Relaxed structures: Mn3CuAl4

In Mn3CuAl4, one Mn atom in 12 (site 2 of 2) was replaced by Zn or Cd. All runs used one cell of 32 atoms, in which the atoms and the lattice relaxed.

Mn3CuAl4 (P4/mmm), spin-polarized, relaxed in PBEsol:
{"group": "P4/mmm", "cell": {"a": 2.754, "c": 13.446}, "sites": [["Al", "2h", 0.5, 0.5, 0.1252], ["Al", "2h", 0.5, 0.5, 0.374], ["Cu", "1b", 0, 0, 0.5], ["Mn", "1a", 0, 0, 0], ["Mn", "2g", 0, 0, 0.2516]]}

Zn substituting for Mn (site 2 of 2) in Mn3CuAl4 (P4/mmm), 1 in 12, spin-polarized, relaxed in PBEsol:
{"group": "I4mm", "cell": {"a": 5.511, "c": 27.031}, "sites": [["Al", "8c", 0.245, 0.245, 0.561], ["Al", "8c", 0.2465, 0.2465, 0.6885], ["Al", "8c", 0.2497, 0.2497, 0.8137], ["Al", "8c", 0.2499, 0.2499, 0.9369], ["Cu", "2a", 0, 0, 0.2509], ["Cu", "2a", 0, 0, 0.752], ["Cu", "4b", 0, 0.5, 0.2504], ["Mn", "2a", 0, 0, 0.3739], ["Mn", "2a", 0, 0, 0.4979], ["Mn", "2a", 0, 0, 0.6261], ["Mn", "2a", 0, 0, 0.8745], ["Mn", "2a", 0, 0, 0.9989], ["Mn", "4b", 0, 0.5, 0.1263], ["Mn", "4b", 0, 0.5, 0.3744], ["Mn", "4b", 0, 0.5, 0.4995], ["Zn", "2a", 0, 0, 0.1244]]}

Zn substituting for Mn (site 2 of 2) in Mn3CuAl4 (P4/mmm), 1 in 12, spin-polarized, relaxed in r2SCAN (doubtful):
{"group": "I4mm", "cell": {"a": 5.499, "c": 28.424}, "sites": [["Al", "8c", 0.2473, 0.2473, 0.5615], ["Al", "8c", 0.2486, 0.2486, 0.6912], ["Al", "8c", 0.2498, 0.2498, 0.8108], ["Al", "8c", 0.2498, 0.2498, 0.9365], ["Cu", "2a", 0, 0, 0.251], ["Cu", "2a", 0, 0, 0.7514], ["Cu", "4b", 0, 0.5, 0.2506], ["Mn", "2a", 0, 0, 0.3722], ["Mn", "2a", 0, 0, 0.4984], ["Mn", "2a", 0, 0, 0.6277], ["Mn", "2a", 0, 0, 0.8728], ["Mn", "2a", 0, 0, 0.9984], ["Mn", "4b", 0, 0.5, 0.1275], ["Mn", "4b", 0, 0.5, 0.3729], ["Mn", "4b", 0, 0.5, 0.4998], ["Zn", "2a", 0, 0, 0.1262]]}

Cd substituting for Mn (site 2 of 2) in Mn3CuAl4 (P4/mmm), 1 in 12, spin-polarized, relaxed in PBEsol:
{"group": "I4mm", "cell": {"a": 5.544, "c": 27.141}, "sites": [["Al", "8c", 0.2409, 0.2409, 0.5583], ["Al", "8c", 0.2426, 0.2426, 0.6914], ["Al", "8c", 0.2492, 0.2492, 0.9358], ["Al", "8c", 0.2497, 0.2497, 0.3145], ["Cd", "2a", 0, 0, 0.1242], ["Cu", "2a", 0, 0, 0.252], ["Cu", "2a", 0, 0, 0.7547], ["Cu", "4b", 0, 0.5, 0.2521], ["Mn", "2a", 0, 0, 0.3741], ["Mn", "2a", 0, 0, 0.4953], ["Mn", "2a", 0, 0, 0.6263], ["Mn", "2a", 0, 0, 0.8741], ["Mn", "2a", 0, 0, 0.9977], ["Mn", "4b", 0, 0.5, 0.1267], ["Mn", "4b", 0, 0.5, 0.3743], ["Mn", "4b", 0, 0.5, 0.4976]]}

Cd substituting for Mn (site 2 of 2) in Mn3CuAl4 (P4/mmm), 1 in 12, spin-polarized, relaxed in r2SCAN (doubtful):
{"group": "I4mm", "cell": {"a": 5.532, "c": 28.591}, "sites": [["Al", "8c", 0.2431, 0.2431, 0.559], ["Al", "8c", 0.2451, 0.2451, 0.694], ["Al", "8c", 0.2494, 0.2494, 0.9356], ["Al", "8c", 0.2498, 0.2498, 0.3116], ["Cd", "2a", 0, 0, 0.126], ["Cu", "2a", 0, 0, 0.252], ["Cu", "2a", 0, 0, 0.7537], ["Cu", "4b", 0, 0.5, 0.252], ["Mn", "2a", 0, 0, 0.3722], ["Mn", "2a", 0, 0, 0.4962], ["Mn", "2a", 0, 0, 0.628], ["Mn", "2a", 0, 0, 0.8724], ["Mn", "2a", 0, 0, 0.9973], ["Mn", "4b", 0, 0.5, 0.128], ["Mn", "4b", 0, 0.5, 0.3728], ["Mn", "4b", 0, 0.5, 0.498]]}
